Relaxed crystal structures

Ba3Ag2Zn2Sb4 (P-3m1), relaxed in r2SCAN+rVV10:
{"group": "P-3m1", "cell": {"a": 4.74, "c": 17.107}, "sites": [["Ba", "1a", 0, 0, 0], ["Ba", "2c", 0, 0, 0.275], ["Ag", "2d", "1/3", "2/3", 0.1387], ["Zn", "2d", "1/3", "2/3", 0.5624], ["Sb", "2d", "1/3", "2/3", 0.4014], ["Sb", "2d", "1/3", "2/3", 0.8634]]}

Cs2AgSb (Cmcm), relaxed in r2SCAN+rVV10:
{"group": "Cmcm", "cell": {"a": 11.53, "b": 8.426, "c": 6.72}, "sites": [["Cs", "8g", 0.169, 0.6545, 0.25], ["Ag", "4a", 0, 0, 0], ["Sb", "4c", 0, 0.2488, 0.25]]}

Cs3AgAu2Sb2 (C2/m), relaxed in r2SCAN+rVV10:
{"group": "C2/m", "cell": {"a": 11.27, "b": 6.79, "c": 8.298, "beta": 115.29}, "sites": [["Cs", "2d", 0, 0.5, 0.5], ["Cs", "4i", 0.0885, 0, 0.25], ["Ag", "2b", 0, 0.5, 0], ["Au", "4e", 0.25, 0.25, 0], ["Sb", "4i", 0.2489, 0, 0.7522]]}

CsK2Ag3Sb2 (R-3m), relaxed in r2SCAN+rVV10:
{"group": "R-3m", "cell": {"a": 6.196, "c": 22.892}, "sites": [["Cs", "3b", 0, 0, 0.5], ["K", "6c", 0, 0, 0.0862], ["Ag", "9e", 0.5, 0, 0], ["Sb", "6c", 0, 0, 0.2445]]}

Cs2RbAg3Sb2 (R-3m), relaxed in r2SCAN+rVV10:
{"group": "R-3m", "cell": {"a": 6.561, "c": 22.902}, "sites": [["Rb", "3b", 0, 0, 0.5], ["Cs", "6c", 0, 0, 0.0857], ["Ag", "9e", 0.5, 0, 0], ["Sb", "6c", 0, 0, 0.2491]]}

Rb2AgSb (Cmcm), relaxed in r2SCAN+rVV10:
{"group": "Cmcm", "cell": {"a": 10.89, "b": 8.403, "c": 6.443}, "sites": [["Rb", "8g", 0.1699, 0.6496, 0.25], ["Ag", "4a", 0, 0, 0], ["Sb", "4c", 0, 0.2568, 0.25]]}

CsKAgSb (Ama2), relaxed in r2SCAN+rVV10:
{"group": "Ama2", "cell": {"a": 6.502, "b": 8.401, "c": 11.014}, "sites": [["Ag", "4a", 0, 0, 0], ["Sb", "4b", 0.25, 0.2546, -0.0123], ["K", "4b", 0.25, 0.6532, 0.158], ["Cs", "4b", 0.25, 0.6507, 0.8207]]}

CsKAgSb (P21/m), relaxed in r2SCAN+rVV10:
{"group": "P2_1/m", "cell": {"a": 6.383, "b": 6.329, "c": 7.606, "beta": 106.66}, "sites": [["Ag", "2a", 0, 0, 0], ["Sb", "2e", 0.2151, 0.25, 0.2791], ["K", "2e", 0.7953, 0.25, 0.5105], ["Cs", "2e", 0.4356, 0.25, 0.8274]]}

CsKAgSb (Pbcm), relaxed in r2SCAN+rVV10:
{"group": "Pbcm", "cell": {"a": 11, "b": 8.337, "c": 6.436}, "sites": [["Ag", "4c", 0.2284, 0.25, 0], ["Sb", "4d", 0.2337, 0.5085, 0.25], ["K", "4d", 0.0763, 0.8971, 0.25], ["Cs", "4d", 0.4171, 0.9058, 0.25]]}

CsKAgSb (Pnma), relaxed in r2SCAN+rVV10:
{"group": "Pbnm", "cell": {"a": 11.103, "b": 8.418, "c": 6.292}, "sites": [["Ag", "4a", 0, 0, 0], ["Sb", "4c", 0.0494, 0.2514, 0.25], ["K", "4c", 0.1285, 0.6728, 0.25], ["Cs", "4c", 0.7912, 0.5896, 0.25]]}
